Relaxed structures from a DFT study of atomic H adsorbed on Rh(111) precovered with 7.0 Cl per nm²

They can include metastable forms and reference structures, such as a clean host or a free molecule. Learned potentials proposed many of the starting structures, and made any amorphous part.

A slab (Cl7HRh64), relaxed in rev-vdW-DF2 with the first 32 atoms held:
72
Lattice="10.7803 0 0 -5.3901 9.336 0 0 0 22.5" pbc="T T F"
Rh 0 1.556 6
Rh 2.695 1.556 6
Rh 5.39 1.556 6
Rh 8.085 1.556 6
Rh -1.347 3.89 6
Rh 1.347 3.89 6
Rh 4.043 3.89 6
Rh 6.738 3.89 6
Rh -2.695 6.224 6
Rh 0 6.224 6
Rh 2.695 6.224 6
Rh 5.39 6.224 6
Rh -4.043 8.558 6
Rh -1.348 8.558 6
Rh 1.348 8.558 6
Rh 4.043 8.558 6
Rh 1.347 0.778 8.2
Rh 4.043 0.778 8.2
Rh 6.738 0.778 8.2
Rh 9.433 0.778 8.2
Rh 0 3.112 8.2
Rh 2.695 3.112 8.2
Rh 5.39 3.112 8.2
Rh 8.085 3.112 8.2
Rh -1.347 5.446 8.2
Rh 1.347 5.446 8.2
Rh 4.043 5.446 8.2
Rh 6.738 5.446 8.2
Rh -2.695 7.78 8.2
Rh 0 7.78 8.2
Rh 2.695 7.78 8.2
Rh 5.39 7.78 8.2
Rh 5.393 0.012 10.374
Rh -1.337 2.323 10.367
Rh 1.338 2.347 10.37
Rh 4.021 2.329 10.365
Rh 6.741 2.335 10.358
Rh -0.018 4.682 10.415
Rh 2.699 4.669 10.372
Rh 5.39 4.671 10.359
Rh 8.072 4.663 10.394
Rh -1.358 6.988 10.384
Rh 1.352 7.004 10.362
Rh 4.032 6.996 10.41
Rh 6.723 7.02 10.368
Rh -2.691 9.328 10.365
Rh 2.685 9.332 10.408
Rh 5.374 9.331 10.37
Rh 5.377 1.546 12.53
Rh 0.003 1.566 12.521
Rh 2.701 1.559 12.527
Rh 4.03 3.883 12.523
Rh 6.723 3.883 12.509
Rh -4.04 8.559 12.52
Rh -1.355 8.582 12.528
Rh 1.357 8.595 12.548
Rh 8.103 1.549 12.553
Rh -1.341 3.848 12.604
Rh 1.364 3.892 12.554
Rh -2.736 6.249 12.603
Rh -0.011 6.23 12.565
Rh 2.72 6.195 12.566
Rh 5.39 6.244 12.557
Rh 4.015 8.545 12.574
H -1.367 5.422 13.487
Cl 1.417 0.824 14.411
Cl 5.273 3.013 14.414
Cl -0.049 7.978 14.429
Cl 8.778 2.659 14.563
Cl 1.957 5.01 14.553
Cl 6.696 6.277 14.565
Cl 3.695 8.373 14.825

A slab (Cl7HRh64), relaxed in rev-vdW-DF2 with the first 32 atoms held:
72
Lattice="10.7803 0 0 -5.3901 9.336 0 0 0 22.5" pbc="T T F"
Rh 0 1.556 6
Rh 2.695 1.556 6
Rh 5.39 1.556 6
Rh 8.085 1.556 6
Rh -1.347 3.89 6
Rh 1.347 3.89 6
Rh 4.043 3.89 6
Rh 6.738 3.89 6
Rh -2.695 6.224 6
Rh 0 6.224 6
Rh 2.695 6.224 6
Rh 5.39 6.224 6
Rh -4.043 8.558 6
Rh -1.348 8.558 6
Rh 1.348 8.558 6
Rh 4.043 8.558 6
Rh 1.347 0.778 8.2
Rh 4.043 0.778 8.2
Rh 6.738 0.778 8.2
Rh 9.433 0.778 8.2
Rh 0 3.112 8.2
Rh 2.695 3.112 8.2
Rh 5.39 3.112 8.2
Rh 8.085 3.112 8.2
Rh -1.347 5.446 8.2
Rh 1.347 5.446 8.2
Rh 4.043 5.446 8.2
Rh 6.738 5.446 8.2
Rh -2.695 7.78 8.2
Rh 0 7.78 8.2
Rh 2.695 7.78 8.2
Rh 5.39 7.78 8.2
Rh 5.383 0.005 10.348
Rh 0.012 0.005 10.368
Rh 8.072 0.008 10.417
Rh 1.343 2.325 10.401
Rh 6.731 2.323 10.375
Rh 9.43 2.334 10.379
Rh 4.031 2.351 10.366
Rh -2.687 4.67 10.398
Rh -0.009 4.675 10.375
Rh 2.682 4.663 10.361
Rh 5.398 4.664 10.371
Rh -1.348 7.003 10.354
Rh 1.365 6.997 10.379
Rh 4.044 7.021 10.386
Rh 6.722 6.993 10.367
Rh -2.689 9.331 10.382
Rh 0.028 1.524 12.547
Rh 4.024 3.883 12.511
Rh 6.745 3.882 12.543
Rh -0.006 6.218 12.528
Rh 5.409 6.211 12.534
Rh -4.032 8.536 12.549
Rh -1.358 8.557 12.497
Rh 2.691 1.566 12.561
Rh 5.352 1.578 12.552
Rh 8.031 1.577 12.565
Rh -1.323 3.928 12.56
Rh 1.329 3.896 12.552
Rh -2.721 6.22 12.561
Rh 2.698 6.21 12.562
Rh 1.331 8.584 12.579
Rh 4.07 8.595 12.592
H 2.709 7.813 13.459
Cl 4.011 5.372 14.433
Cl -0.002 7.779 14.422
Cl 10.104 0.436 14.573
Cl 3.946 1.602 14.555
Cl 7.426 2.841 14.551
Cl 0.092 3.985 14.559
Cl -3.453 7.287 14.552

A slab (Cl7HRh64), relaxed in rev-vdW-DF2 with the first 32 atoms held:
72
Lattice="10.7803 0 0 -5.3901 9.336 0 0 0 22.5" pbc="T T F"
Rh 0 1.556 6
Rh 2.695 1.556 6
Rh 5.39 1.556 6
Rh 8.085 1.556 6
Rh -1.347 3.89 6
Rh 1.347 3.89 6
Rh 4.043 3.89 6
Rh 6.738 3.89 6
Rh -2.695 6.224 6
Rh 0 6.224 6
Rh 2.695 6.224 6
Rh 5.39 6.224 6
Rh -4.043 8.558 6
Rh -1.348 8.558 6
Rh 1.348 8.558 6
Rh 4.043 8.558 6
Rh 1.347 0.778 8.2
Rh 4.043 0.778 8.2
Rh 6.738 0.778 8.2
Rh 9.433 0.778 8.2
Rh 0 3.112 8.2
Rh 2.695 3.112 8.2
Rh 5.39 3.112 8.2
Rh 8.085 3.112 8.2
Rh -1.347 5.446 8.2
Rh 1.347 5.446 8.2
Rh 4.043 5.446 8.2
Rh 6.738 5.446 8.2
Rh -2.695 7.78 8.2
Rh 0 7.78 8.2
Rh 2.695 7.78 8.2
Rh 5.39 7.78 8.2
Rh 2.689 0.011 10.37
Rh 8.088 0.003 10.366
Rh 1.337 2.344 10.399
Rh 4.05 2.335 10.371
Rh 6.739 2.338 10.36
Rh 9.42 2.329 10.383
Rh -0.009 4.657 10.37
Rh 2.698 4.665 10.361
Rh 5.378 4.665 10.413
Rh 8.071 4.686 10.371
Rh -1.343 6.995 10.365
Rh 1.35 7.019 10.386
Rh 4.026 7.002 10.427
Rh 6.717 6.998 10.372
Rh -5.376 9.331 10.367
Rh -0.02 9.331 10.362
Rh 2.699 1.564 12.548
Rh 5.376 1.555 12.517
Rh 8.08 1.568 12.511
Rh 1.301 3.869 12.529
Rh -2.696 6.224 12.522
Rh -0.022 6.226 12.527
Rh -4.04 8.568 12.523
Rh -1.341 8.557 12.526
Rh 0.01 1.557 12.557
Rh -1.362 3.901 12.555
Rh 4.068 3.859 12.57
Rh 6.746 3.914 12.565
Rh 2.701 6.21 12.584
Rh 5.374 6.204 12.585
Rh 1.312 8.561 12.573
Rh 4.095 8.574 12.593
H 2.719 7.795 13.466
Cl 6.55 0.73 14.442
Cl 1.194 5.425 14.42
Cl -2.634 7.825 14.409
Cl 8.135 3.893 14.54
Cl 10.157 0.491 14.56
Cl 3.307 2.653 14.553
Cl 5.094 5.993 14.841

A slab (Cl7HRh64), relaxed in rev-vdW-DF2 with the first 32 atoms held:
72
Lattice="10.7803 0 0 -5.3901 9.336 0 0 0 22.5" pbc="T T F"
Rh 0 1.556 6
Rh 2.695 1.556 6
Rh 5.39 1.556 6
Rh 8.085 1.556 6
Rh -1.347 3.89 6
Rh 1.347 3.89 6
Rh 4.043 3.89 6
Rh 6.738 3.89 6
Rh -2.695 6.224 6
Rh 0 6.224 6
Rh 2.695 6.224 6
Rh 5.39 6.224 6
Rh -4.043 8.558 6
Rh -1.348 8.558 6
Rh 1.348 8.558 6
Rh 4.043 8.558 6
Rh 1.347 0.778 8.2
Rh 4.043 0.778 8.2
Rh 6.738 0.778 8.2
Rh 9.433 0.778 8.2
Rh 0 3.112 8.2
Rh 2.695 3.112 8.2
Rh 5.39 3.112 8.2
Rh 8.085 3.112 8.2
Rh -1.347 5.446 8.2
Rh 1.347 5.446 8.2
Rh 4.043 5.446 8.2
Rh 6.738 5.446 8.2
Rh -2.695 7.78 8.2
Rh 0 7.78 8.2
Rh 2.695 7.78 8.2
Rh 5.39 7.78 8.2
Rh 0.011 0.005 10.387
Rh 2.677 -0.001 10.402
Rh 1.342 2.337 10.355
Rh 4.052 2.324 10.364
Rh 9.414 2.329 10.362
Rh 6.737 2.35 10.365
Rh -2.683 4.686 10.415
Rh 0.009 4.663 10.394
Rh 2.69 4.669 10.355
Rh 5.382 4.673 10.377
Rh -1.345 6.991 10.387
Rh 1.351 7.019 10.365
Rh 4.045 6.988 10.398
Rh 6.732 7.005 10.368
Rh -0.014 9.328 10.369
Rh 2.705 9.332 10.368
Rh 2.702 1.545 12.537
Rh -0.029 1.567 12.548
Rh 5.38 1.556 12.523
Rh 8.073 1.574 12.516
Rh 1.358 3.883 12.511
Rh 4.047 3.882 12.522
Rh -1.346 8.582 12.537
Rh 1.348 8.556 12.519
Rh 4.04 8.553 12.532
Rh -1.355 3.852 12.598
Rh 6.713 3.892 12.552
Rh -2.683 6.247 12.592
Rh 0.043 6.24 12.59
Rh 2.687 6.245 12.557
Rh 5.36 6.183 12.562
Rh -4.081 8.611 12.589
H -1.328 5.406 13.479
Cl 6.681 0.817 14.411
Cl 2.797 3.017 14.417
Cl -2.312 7.825 14.534
Cl -0.724 2.672 14.569
Cl 6.143 4.982 14.559
Cl 1.416 6.309 14.568
Cl 5.113 8.435 14.587

A slab (Cl7HRh64), relaxed in rev-vdW-DF2 with the first 32 atoms held:
72
Lattice="10.7803 0 0 -5.3901 9.336 0 0 0 22.5" pbc="T T F"
Rh 0 1.556 6
Rh 2.695 1.556 6
Rh 5.39 1.556 6
Rh 8.085 1.556 6
Rh -1.347 3.89 6
Rh 1.347 3.89 6
Rh 4.043 3.89 6
Rh 6.738 3.89 6
Rh -2.695 6.224 6
Rh 0 6.224 6
Rh 2.695 6.224 6
Rh 5.39 6.224 6
Rh -4.043 8.558 6
Rh -1.348 8.558 6
Rh 1.348 8.558 6
Rh 4.043 8.558 6
Rh 1.347 0.778 8.2
Rh 4.043 0.778 8.2
Rh 6.738 0.778 8.2
Rh 9.433 0.778 8.2
Rh 0 3.112 8.2
Rh 2.695 3.112 8.2
Rh 5.39 3.112 8.2
Rh 8.085 3.112 8.2
Rh -1.347 5.446 8.2
Rh 1.347 5.446 8.2
Rh 4.043 5.446 8.2
Rh 6.738 5.446 8.2
Rh -2.695 7.78 8.2
Rh 0 7.78 8.2
Rh 2.695 7.78 8.2
Rh 5.39 7.78 8.2
Rh 8.084 0.015 10.367
Rh -1.341 2.333 10.372
Rh 1.351 2.341 10.373
Rh 4.027 2.332 10.398
Rh 6.721 2.327 10.373
Rh -2.697 4.684 10.371
Rh -0.023 4.666 10.365
Rh 2.69 4.668 10.352
Rh 5.399 4.658 10.37
Rh -1.342 7.011 10.411
Rh 1.354 6.997 10.387
Rh 4.038 7.001 10.357
Rh 6.725 7.01 10.374
Rh -2.699 9.333 10.378
Rh 0.006 9.325 10.373
Rh 5.386 9.329 10.393
Rh 0.002 1.558 12.541
Rh 5.378 1.557 12.549
Rh 8.089 1.552 12.525
Rh -1.36 3.902 12.52
Rh 1.318 3.897 12.545
Rh 4.045 3.865 12.536
Rh 6.723 3.882 12.528
Rh 2.702 6.215 12.507
Rh 5.396 6.213 12.527
Rh 1.374 8.565 12.547
Rh 2.659 1.597 12.556
Rh -2.739 6.234 12.606
Rh 0.033 6.193 12.604
Rh -4.073 8.53 12.555
Rh -1.312 8.596 12.587
Rh 4.028 8.582 12.557
H -1.268 7.01 13.457
Cl 8.022 3.133 14.414
Cl 4.053 5.286 14.427
Cl 1.236 1.44 14.544
Cl 2.729 8.575 14.547
Cl 4.663 0.543 14.566
Cl 0.623 5.001 14.577
Cl -3.731 7.192 14.575
